Relaxed crystal structures

Ni8Pt (P-3m1), relaxed in r2SCAN:
{"group": "P-3m1", "cell": {"a": 2.542, "c": 18.21}, "sites": [["Pt", "1a", 0, 0, 0], ["Ni", "2d", "1/3", "2/3", 0.1219], ["Ni", "2d", "1/3", "2/3", 0.7706], ["Ni", "2c", 0, 0, 0.3379], ["Ni", "2d", "1/3", "2/3", 0.446]]}

Ni9Pt (P4/mmm), relaxed in r2SCAN:
{"group": "P4/mmm", "cell": {"a": 2.544, "c": 17.2}, "sites": [["Pt", "1a", 0, 0, 0], ["Ni", "2h", 0.5, 0.5, 0.1118], ["Ni", "2g", 0, 0, 0.2088], ["Ni", "2h", 0.5, 0.5, 0.306], ["Ni", "2g", 0, 0, 0.403], ["Ni", "1d", 0.5, 0.5, 0.5]]}

Ni4Pt3 (R-3m), relaxed in r2SCAN:
{"group": "R-3m", "cell": {"a": 2.679, "c": 43.983}, "sites": [["Pt", "3a", 0, 0, 0], ["Pt", "6c", 0, 0, 0.4299], ["Ni", "6c", 0, 0, 0.1455], ["Ni", "6c", 0, 0, 0.2849]]}

Ni9Pt7 (R-3m), relaxed in r2SCAN:
{"group": "R-3m", "cell": {"a": 2.683, "c": 100.828}, "sites": [["Ni", "3a", 0, 0, 0], ["Ni", "6c", 0, 0, 0.0612], ["Ni", "6c", 0, 0, 0.1878], ["Ni", "6c", 0, 0, 0.3144], ["Ni", "6c", 0, 0, 0.4367], ["Pt", "3b", 0, 0, 0.5], ["Pt", "6c", 0, 0, 0.1245], ["Pt", "6c", 0, 0, 0.2511], ["Pt", "6c", 0, 0, 0.3734]]}
